Relaxed structures from a DFT study of the Σ77 (645)[11-2] symmetric tilt grain boundary in fcc Rh

They can include metastable forms and reference structures, such as a clean host or a free molecule. Learned potentials proposed many of the starting structures, and made any amorphous part.

One form of the boundary (Rh106), relaxed in r2SCAN:
106
Lattice="4.6548 0 0 1.5516 13.6152 0 0 0 23.4031" pbc="T T T"
Rh 1.958 11.741 0.006
Rh 4.27 10.401 0.23
Rh 1.933 9.058 0.445
Rh 4.262 7.714 0.718
Rh 1.954 6.406 0.94
Rh 4.279 5.098 1.109
Rh 1.937 3.763 1.296
Rh 4.255 2.425 1.543
Rh 1.928 1.087 1.745
Rh 5.83 13.397 2.012
Rh 3.505 12.092 2.193
Rh 5.837 10.763 2.324
Rh 3.469 9.402 2.569
Rh 1.176 8.088 2.877
Rh 1.126 5.5 3.333
Rh 3.475 6.877 3.329
Rh 3.455 4.191 3.397
Rh 1.216 2.727 3.601
Rh 3.402 1.325 3.939
Rh 1.119 0.167 4.397
Rh 5.035 12.407 4.425
Rh 5.026 9.823 4.529
Rh 2.702 11.06 4.478
Rh 4.25 3.016 5.499
Rh 1.926 4.252 5.55
Rh 4.26 5.6 5.603
Rh 1.895 6.975 5.632
Rh 4.178 8.133 6.089
Rh 1.992 9.534 6.427
Rh 4.231 10.998 6.631
Rh 2.699 0.069 6.699
Rh 1.902 12.308 6.695
Rh 0.4 1.28 7.152
Rh 2.693 2.594 7.459
Rh 5.061 3.956 7.705
Rh 2.729 5.285 7.835
Rh 5.054 6.589 8.016
Rh 2.704 7.895 8.283
Rh 5.031 9.232 8.485
Rh 2.713 10.57 8.732
Rh 5.055 11.906 8.919
Rh 2.729 13.214 9.088
Rh 3.486 0.906 9.31
Rh 1.157 2.25 9.584
Rh 3.494 3.593 9.798
Rh 1.183 4.934 10.022
Rh 3.494 6.241 10.252
Rh 1.149 7.553 10.437
Rh 3.484 8.879 10.646
Rh 1.164 10.211 10.865
Rh 3.498 11.543 11.083
Rh 5.833 12.87 11.293
Rh 1.937 0.567 11.478
Rh 4.248 1.874 11.708
Rh 1.937 3.214 11.932
Rh 4.273 4.558 12.146
Rh 1.944 5.901 12.419
Rh 4.253 7.209 12.642
Rh 1.927 8.517 12.811
Rh 4.27 9.852 12.997
Rh 1.951 11.191 13.245
Rh 4.279 12.528 13.447
Rh 0.376 0.218 13.713
Rh 2.702 1.523 13.894
Rh 0.369 2.852 14.025
Rh 2.737 4.213 14.271
Rh 5.03 5.528 14.578
Rh 2.731 6.738 15.03
Rh 5.08 8.115 15.035
Rh 2.751 9.425 15.099
Rh 4.99 10.889 15.303
Rh 2.805 12.29 15.641
Rh 1.171 1.208 16.127
Rh 5.087 13.448 16.098
Rh 3.505 2.555 16.179
Rh 1.181 3.792 16.231
Rh 1.957 10.599 17.201
Rh 4.311 6.64 17.333
Rh 1.947 8.015 17.305
Rh 4.28 9.363 17.252
Rh 2.029 5.482 17.79
Rh 4.215 4.081 18.129
Rh 1.975 2.617 18.332
Rh 4.305 1.308 18.396
Rh 3.507 13.546 18.401
Rh 5.806 12.335 18.853
Rh 3.513 11.021 19.16
Rh 1.145 9.659 19.406
Rh 3.477 8.331 19.537
Rh 1.152 7.026 19.718
Rh 3.503 5.72 19.985
Rh 1.175 4.383 20.187
Rh 3.494 3.045 20.434
Rh 1.151 1.71 20.62
Rh 3.477 0.402 20.79
Rh 2.72 12.709 21.012
Rh 5.049 11.365 21.285
Rh 2.713 10.022 21.5
Rh 5.024 8.681 21.724
Rh 2.713 7.374 21.953
Rh 5.057 6.062 22.138
Rh 2.722 4.736 22.348
Rh 0.388 3.404 22.566
Rh 2.708 2.072 22.785
Rh 0.374 0.746 22.995
Rh 4.27 13.048 23.18

One form of the boundary (Rh106), relaxed in r2SCAN:
106
Lattice="4.6548 0 0 1.5516 13.6152 0 0 0 23.42" pbc="T T T"
Rh 5.447 11.124 0.149
Rh 3.105 9.772 0.36
Rh 5.425 8.425 0.575
Rh 3.116 7.074 0.879
Rh 0.807 5.758 1.097
Rh 3.116 4.439 1.325
Rh 0.779 3.101 1.561
Rh 3.102 1.767 1.783
Rh 0.785 0.466 2.012
Rh 4.652 12.796 2.21
Rh 2.349 11.465 2.319
Rh 4.676 10.14 2.435
Rh 2.306 8.774 2.679
Rh 4.692 7.437 3.03
Rh 2.314 6.208 3.405
Rh 4.643 4.859 3.452
Rh 2.377 3.41 3.653
Rh 4.589 2.013 3.95
Rh 3.852 11.801 4.532
Rh 1.533 13.1 4.487
Rh 2.288 0.902 4.645
Rh 3.866 9.209 4.611
Rh 1.534 10.423 4.566
Rh 0.754 3.677 5.589
Rh 3.109 4.896 5.652
Rh 0.731 6.324 5.652
Rh 3.013 7.462 6.107
Rh 5.479 8.873 6.483
Rh 3.052 10.315 6.703
Rh 5.378 11.622 6.755
Rh 3.072 12.966 6.82
Rh 3.846 0.677 6.91
Rh 1.559 1.915 7.251
Rh 3.863 3.234 7.576
Rh 1.567 4.593 7.826
Rh 3.903 5.903 8.017
Rh 1.541 7.208 8.283
Rh 3.854 8.553 8.526
Rh 1.533 9.898 8.778
Rh 3.881 11.236 8.956
Rh 1.546 12.56 9.079
Rh 2.318 0.242 9.271
Rh 4.647 1.549 9.447
Rh 2.321 2.883 9.712
Rh 4.663 4.208 9.946
Rh 2.35 5.55 10.189
Rh 4.643 6.878 10.434
Rh 2.308 8.202 10.666
Rh 4.638 9.548 10.888
Rh 2.322 10.878 11.104
Rh 4.658 12.195 11.314
Rh 2.328 13.505 11.484
Rh 3.1 1.192 11.656
Rh 0.759 2.491 11.859
Rh 3.101 3.844 12.07
Rh 0.782 5.19 12.285
Rh 3.091 6.541 12.589
Rh 5.4 7.858 12.807
Rh 3.09 9.176 13.035
Rh 5.427 10.514 13.271
Rh 3.104 11.848 13.493
Rh 5.421 13.15 13.722
Rh 1.555 0.819 13.92
Rh 3.857 2.15 14.029
Rh 1.531 3.475 14.145
Rh 3.901 4.842 14.389
Rh 1.514 6.178 14.74
Rh 3.892 7.407 15.115
Rh 1.564 8.756 15.162
Rh 3.83 10.206 15.363
Rh 1.617 11.602 15.66
Rh 4.674 0.516 16.197
Rh 2.354 1.815 16.242
Rh 4.672 3.192 16.276
Rh 2.34 4.406 16.321
Rh 3.919 12.713 16.355
Rh 5.453 9.938 17.299
Rh 5.476 7.291 17.362
Rh 3.098 8.719 17.362
Rh 3.193 6.153 17.817
Rh 0.728 4.743 18.193
Rh 3.155 3.3 18.413
Rh 3.134 0.649 18.53
Rh 0.828 1.993 18.465
Rh 2.361 12.939 18.62
Rh 4.647 11.7 18.961
Rh 2.343 10.381 19.285
Rh 4.64 9.023 19.536
Rh 2.303 7.712 19.727
Rh 4.666 6.407 19.993
Rh 2.352 5.062 20.236
Rh 4.673 3.718 20.488
Rh 2.326 2.379 20.666
Rh 4.661 1.056 20.789
Rh 3.888 13.373 20.981
Rh 1.56 12.066 21.157
Rh 3.886 10.733 21.422
Rh 1.543 9.407 21.656
Rh 3.856 8.066 21.899
Rh 1.564 6.737 22.144
Rh 3.899 5.413 22.376
Rh 1.568 4.067 22.598
Rh 3.885 2.737 22.814
Rh 1.548 1.42 23.024
Rh 3.879 0.11 23.194
Rh 3.107 12.423 23.366

One form of the boundary (Rh220), relaxed in r2SCAN:
220
Lattice="9.3096 0 0 -3.1032 13.6152 0 0 0 24.3179" pbc="T T T"
Rh 2.318 6.888 0.099
Rh 6.998 6.892 0.115
Rh 0.002 5.563 0.333
Rh 4.678 5.572 0.334
Rh 7.005 4.252 0.529
Rh 2.333 4.249 0.552
Rh 4.675 2.934 0.715
Rh -0.013 2.914 0.793
Rh 2.317 1.584 0.96
Rh 6.973 1.577 0.98
Rh -0.023 0.244 1.193
Rh 4.671 0.247 1.19
Rh -0.774 12.528 1.43
Rh 3.888 12.545 1.436
Rh 1.561 11.211 1.637
Rh 6.218 11.241 1.649
Rh 3.893 9.919 1.798
Rh -0.795 9.899 1.863
Rh 1.513 8.558 2.04
Rh 6.204 8.579 2.031
Rh 3.87 7.239 2.248
Rh -0.787 7.231 2.309
Rh 1.537 5.918 2.498
Rh 6.236 5.893 2.516
Rh 3.91 4.6 2.711
Rh -0.772 4.613 2.783
Rh 1.556 3.281 2.912
Rh 6.243 3.28 2.892
Rh 3.911 1.956 3.016
Rh 8.514 1.933 3.138
Rh 1.513 0.589 3.277
Rh 6.245 0.604 3.429
Rh 0.786 12.882 3.577
Rh 5.431 12.957 3.738
Rh 3.084 11.655 3.905
Rh 3.075 8.987 4.048
Rh 0.731 10.294 4.002
Rh 5.413 10.306 3.991
Rh -1.571 11.645 3.973
Rh -1.519 8.879 4.209
Rh 5.498 7.528 4.308
Rh 0.72 7.489 4.46
Rh 3.036 6.161 4.625
Rh 7.74 6.302 5.046
Rh 0.766 2.27 5.145
Rh 5.413 2.306 5.14
Rh 3.104 3.62 5.094
Rh 7.753 3.589 5.1
Rh 0.763 4.941 5.051
Rh 5.414 4.971 5.056
Rh 3.094 1.03 5.186
Rh 3.849 13.226 6.013
Rh 3.851 7.891 6.141
Rh 1.539 9.112 6.166
Rh 6.165 9.119 6.168
Rh -0.78 10.374 6.213
Rh 3.849 10.498 6.205
Rh 1.54 11.798 6.236
Rh 6.151 11.778 6.225
Rh -0.879 12.925 6.657
Rh -0.083 0.68 6.848
Rh 4.76 0.723 7.013
Rh 7.02 2.096 7.123
Rh 2.295 2.184 7.244
Rh -0.036 3.508 7.286
Rh 4.637 3.504 7.317
Rh 6.962 4.847 7.348
Rh 2.312 4.872 7.344
Rh -0.011 6.18 7.467
Rh 4.671 6.095 7.717
Rh 7.005 7.425 7.869
Rh 2.281 7.419 8.042
Rh -0.021 8.736 8.171
Rh 4.683 8.789 8.303
Rh 2.343 10.113 8.404
Rh 7.001 10.097 8.408
Rh 0.019 11.406 8.564
Rh 4.655 11.451 8.56
Rh -2.342 12.741 8.809
Rh 2.345 12.714 8.818
Rh 3.095 0.438 9.038
Rh 7.741 0.443 9.021
Rh 0.736 1.766 9.245
Rh 5.433 1.785 9.291
Rh 3.111 3.121 9.487
Rh 7.754 3.118 9.457
Rh 0.777 4.448 9.615
Rh 5.453 4.431 9.68
Rh 7.774 5.749 9.83
Rh 3.1 5.744 9.885
Rh 0.749 7.064 10.119
Rh 5.449 7.068 10.11
Rh -1.558 8.392 10.312
Rh 3.087 8.414 10.363
Rh 0.76 9.73 10.521
Rh 5.448 9.759 10.591
Rh -1.544 11.073 10.764
Rh 3.122 11.067 10.776
Rh 0.783 12.39 10.967
Rh 5.441 12.389 10.979
Rh 1.553 0.099 11.192
Rh 6.209 0.096 11.205
Rh 3.871 1.431 11.422
Rh 8.523 1.424 11.415
Rh 1.533 2.75 11.595
Rh 6.214 2.754 11.643
Rh -0.768 4.071 11.833
Rh 3.889 4.083 11.843
Rh 1.552 5.396 12.037
Rh 6.229 5.401 12.046
Rh -0.792 6.724 12.274
Rh 3.888 6.727 12.258
Rh 1.528 8.043 12.493
Rh 6.205 8.052 12.492
Rh -0.799 9.363 12.688
Rh 3.874 9.366 12.711
Rh 1.531 10.681 12.874
Rh 6.219 10.701 12.952
Rh -0.766 12.038 13.139
Rh 3.889 12.031 13.118
Rh 1.536 13.368 13.349
Rh 6.23 13.371 13.351
Rh 2.318 1.07 13.595
Rh 6.981 1.087 13.589
Rh -0.012 2.374 13.808
Rh 4.645 2.405 13.796
Rh 2.313 3.697 13.957
Rh 7.002 3.716 14.022
Rh 0.003 5.036 14.19
Rh 4.694 5.058 14.199
Rh 2.337 6.376 14.407
Rh 6.994 6.384 14.468
Rh -0.03 7.722 14.675
Rh 4.669 7.697 14.657
Rh 2.296 9.015 14.87
Rh 6.978 9.003 14.942
Rh -0.036 10.335 15.051
Rh 4.651 10.334 15.071
Rh 2.295 11.659 15.174
Rh -2.308 11.682 15.297
Rh 4.693 13.026 15.436
Rh -0.038 13.011 15.588
Rh 5.42 0.733 15.736
Rh 0.775 0.658 15.897
Rh 3.123 1.961 16.064
Rh 7.777 1.97 16.132
Rh 0.793 3.309 16.15
Rh 5.475 3.321 16.161
Rh 3.132 4.629 16.207
Rh 7.726 4.736 16.368
Rh 0.709 6.087 16.467
Rh 5.486 6.126 16.619
Rh 3.17 7.454 16.784
Rh -1.534 7.314 17.205
Rh 0.792 8.645 17.215
Rh 5.443 8.674 17.21
Rh -1.546 10.027 17.259
Rh 3.103 9.995 17.253
Rh 0.794 11.31 17.299
Rh 5.44 11.346 17.304
Rh 3.112 12.585 17.345
Rh 2.358 0.39 18.172
Rh 0.041 4.496 18.327
Rh 4.668 4.503 18.325
Rh 2.355 5.724 18.3
Rh 0.055 1.838 18.384
Rh 4.666 1.817 18.395
Rh 2.357 3.118 18.364
Rh 6.986 3.241 18.372
Rh 7.085 0.69 18.816
Rh 6.289 12.935 19.007
Rh 1.446 12.892 19.172
Rh -0.814 11.519 19.282
Rh 6.242 10.107 19.445
Rh 3.911 11.431 19.403
Rh 3.894 8.743 19.503
Rh -0.755 8.769 19.507
Rh 1.57 10.111 19.476
Rh 6.217 7.436 19.626
Rh 1.536 7.52 19.876
Rh -0.798 6.19 20.028
Rh 3.926 6.197 20.201
Rh 6.227 4.88 20.33
Rh 1.523 4.826 20.462
Rh -0.794 3.519 20.567
Rh 3.864 3.503 20.563
Rh 1.551 2.164 20.719
Rh 6.187 2.209 20.723
Rh 3.861 0.902 20.977
Rh 8.549 0.874 20.968
Rh -1.535 13.172 21.18
Rh 3.111 13.178 21.197
Rh 0.773 11.83 21.45
Rh 5.47 11.85 21.404
Rh -1.547 10.498 21.616
Rh 3.096 10.494 21.646
Rh 0.754 9.184 21.839
Rh 5.429 9.167 21.774
Rh -1.567 7.866 21.989
Rh 3.106 7.871 22.043
Rh 0.757 6.547 22.269
Rh 5.457 6.552 22.278
Rh 3.12 5.202 22.522
Rh 7.765 5.223 22.471
Rh 5.446 3.885 22.68
Rh 0.758 3.856 22.75
Rh 3.084 2.549 22.935
Rh 7.751 2.542 22.923
Rh 0.766 1.227 23.138
Rh 5.423 1.225 23.126
Rh -0.003 13.519 23.364
Rh 4.653 13.517 23.351
Rh -2.317 12.191 23.574
Rh 2.336 12.185 23.581
Rh -0.007 10.861 23.802
Rh 4.673 10.865 23.754
Rh 2.317 9.532 24.002
Rh 6.975 9.544 23.992
Rh -0.023 8.214 24.205
Rh 4.654 8.219 24.196

One form of the boundary (Rh108), relaxed in r2SCAN:
108
Lattice="4.6548 0 0 1.5516 13.6152 0 0 0 23.9373" pbc="T T T"
Rh 3.273 12.86 0.125
Rh 5.602 11.561 0.31
Rh 3.279 10.231 0.39
Rh 5.572 8.88 0.576
Rh 3.293 7.568 0.874
Rh 0.951 6.29 1.131
Rh 3.297 4.957 1.302
Rh 1.004 3.606 1.529
Rh 3.347 2.254 1.758
Rh 0.98 0.903 2.035
Rh 4.79 13.204 2.436
Rh 2.392 9.276 2.57
Rh 4.739 10.511 2.579
Rh 2.434 11.897 2.581
Rh 4.026 6.657 3.263
Rh 1.816 5.252 3.5
Rh 4.162 4.047 3.662
Rh 1.899 2.642 3.868
Rh 4.212 1.483 4.151
Rh 1.535 7.641 4.275
Rh 3.885 8.876 4.546
Rh 1.494 10.229 4.756
Rh 3.794 11.57 4.847
Rh 1.466 12.794 5.073
Rh 2.129 0.544 5.323
Rh 0.494 3.134 5.888
Rh 2.847 4.416 5.891
Rh 5.201 5.752 5.954
Rh 2.962 7.091 6.37
Rh 5.323 8.444 6.647
Rh 2.99 9.792 6.864
Rh 5.278 11.145 7.081
Rh 2.934 12.455 7.27
Rh 3.698 0.168 7.45
Rh 1.369 1.453 7.679
Rh 3.679 2.762 7.931
Rh 1.38 4.107 8.097
Rh 3.715 5.424 8.246
Rh 1.378 6.738 8.503
Rh 3.712 8.083 8.753
Rh 1.386 9.431 8.991
Rh 3.708 10.753 9.228
Rh 6.029 12.086 9.456
Rh 3.701 13.393 9.684
Rh 4.468 1.093 9.869
Rh 2.13 2.411 10.05
Rh 4.487 3.743 10.248
Rh 2.181 5.082 10.437
Rh 4.488 6.412 10.663
Rh 2.149 7.731 10.883
Rh 4.483 9.047 11.13
Rh 2.144 10.382 11.36
Rh 4.471 11.717 11.612
Rh 2.153 13.052 11.852
Rh 2.933 0.755 12.093
Rh 0.605 2.055 12.279
Rh 2.927 3.384 12.359
Rh 0.634 4.735 12.544
Rh 2.913 6.047 12.843
Rh 5.255 7.326 13.1
Rh 2.909 8.658 13.271
Rh 5.203 10.009 13.498
Rh 2.859 11.362 13.727
Rh 5.227 12.712 14.004
Rh 1.416 0.412 14.405
Rh 1.467 3.104 14.548
Rh 3.814 4.34 14.539
Rh 3.772 1.718 14.55
Rh 2.18 6.958 15.232
Rh 4.39 8.363 15.468
Rh 2.045 9.568 15.631
Rh 4.308 10.973 15.836
Rh 1.995 12.132 16.12
Rh 4.671 5.974 16.244
Rh 2.321 4.739 16.515
Rh 4.712 3.386 16.725
Rh 2.412 2.045 16.816
Rh 4.74 0.821 17.041
Rh 4.077 13.071 17.291
Rh 1.005 7.863 17.923
Rh 3.359 9.199 17.86
Rh 5.713 10.481 17.856
Rh 3.244 6.524 18.339
Rh 0.884 5.171 18.615
Rh 3.217 3.823 18.832
Rh 0.928 2.47 19.05
Rh 3.273 1.16 19.239
Rh 2.508 13.447 19.419
Rh 4.837 12.162 19.647
Rh 2.528 10.854 19.9
Rh 4.827 9.508 20.065
Rh 2.491 8.191 20.214
Rh 4.829 6.877 20.471
Rh 2.494 5.532 20.721
Rh 4.82 4.184 20.959
Rh 2.498 2.862 21.197
Rh 0.177 1.529 21.425
Rh 2.506 0.222 21.653
Rh 1.739 12.522 21.838
Rh 4.077 11.204 22.019
Rh 1.719 9.873 22.217
Rh 4.025 8.533 22.406
Rh 1.719 7.204 22.632
Rh 4.057 5.884 22.852
Rh 1.723 4.568 23.099
Rh 4.062 3.233 23.329
Rh 1.735 1.899 23.58
Rh 4.053 0.563 23.82

The cleaved cell (Rh106, net moment 7.3 μB), relaxed in r2SCAN:
106
Lattice="4.6548 0 0 1.5516 13.6152 0 0 0 36.4031" pbc="T T F"
Rh 4.279 3.064 6.845
Rh 1.949 4.323 7.03
Rh 4.27 5.641 7.22
Rh 1.943 6.96 7.434
Rh 4.264 8.27 7.647
Rh 1.937 9.589 7.865
Rh 4.267 10.913 8.078
Rh 1.935 12.234 8.282
Rh 4.255 13.551 8.473
Rh 0.377 1.266 8.638
Rh 2.693 2.568 8.843
Rh 5.048 3.928 9.126
Rh 2.723 5.269 9.348
Rh 5.038 6.598 9.561
Rh 2.711 7.921 9.781
Rh 5.041 9.243 9.99
Rh 2.714 10.571 10.202
Rh 5.04 11.898 10.41
Rh 2.709 13.229 10.602
Rh 3.485 0.939 10.809
Rh 1.165 2.268 11.039
Rh 3.497 3.594 11.26
Rh 1.172 4.92 11.476
Rh 3.48 6.246 11.717
Rh 1.148 7.563 11.926
Rh 3.486 8.891 12.133
Rh 1.171 10.212 12.35
Rh 3.499 11.538 12.564
Rh 5.827 12.862 12.773
Rh 1.933 0.567 12.963
Rh 4.251 1.873 13.184
Rh 1.936 3.217 13.401
Rh 4.27 4.557 13.62
Rh 1.94 5.897 13.898
Rh 4.257 7.208 14.12
Rh 1.932 8.512 14.306
Rh 4.274 9.85 14.495
Rh 1.952 11.19 14.732
Rh 4.274 12.529 14.938
Rh 0.373 0.222 15.187
Rh 2.702 1.523 15.378
Rh 0.372 2.852 15.507
Rh 2.732 4.206 15.743
Rh 5.017 5.524 16.05
Rh 2.724 6.747 16.489
Rh 5.074 8.115 16.527
Rh 2.745 9.43 16.593
Rh 4.989 10.896 16.792
Rh 2.797 12.295 17.117
Rh 1.166 1.215 17.608
Rh 5.08 13.453 17.591
Rh 3.501 2.563 17.663
Rh 1.182 3.808 17.71
Rh 4.277 9.371 18.74
Rh 1.958 10.616 18.693
Rh 4.305 6.645 18.812
Rh 1.942 8.023 18.796
Rh 2.021 5.487 19.286
Rh 4.213 4.088 19.611
Rh 1.969 2.622 19.81
Rh 4.298 1.307 19.876
Rh 3.5 13.555 19.914
Rh 5.793 12.332 20.354
Rh 3.508 11.014 20.66
Rh 1.147 9.659 20.896
Rh 3.478 8.331 21.025
Rh 1.149 7.03 21.216
Rh 3.498 5.721 21.465
Rh 1.176 4.382 21.671
Rh 3.499 3.043 21.908
Rh 1.156 1.705 22.097
Rh 3.481 0.4 22.283
Rh 2.716 12.704 22.505
Rh 5.046 11.365 22.783
Rh 2.712 10.025 23.003
Rh 5.027 8.681 23.219
Rh 2.709 7.374 23.44
Rh 5.051 6.054 23.631
Rh 2.724 4.731 23.839
Rh 0.395 3.405 24.053
Rh 2.711 2.083 24.27
Rh 0.372 0.755 24.477
Rh 4.256 13.053 24.686
Rh 1.948 11.728 24.927
Rh 4.273 10.401 25.144
Rh 1.941 9.076 25.364
Rh 4.26 7.746 25.594
Rh 1.933 6.422 25.801
Rh 4.265 5.09 25.993
Rh 1.938 3.764 26.201
Rh 4.265 2.436 26.413
Rh 1.935 1.114 26.622
Rh 5.814 13.405 26.842
Rh 3.499 12.077 27.055
Rh 5.824 10.736 27.277
Rh 3.468 9.376 27.561
Rh 1.153 8.074 27.765
Rh 3.479 6.743 27.93
Rh 1.16 5.426 28.121
Rh 3.491 4.105 28.325
Rh 1.161 2.782 28.538
Rh 3.488 1.462 28.756
Rh 1.167 0.152 28.969
Rh 5.046 12.449 29.183
Rh 2.725 11.13 29.373
Rh 5.055 9.871 29.559
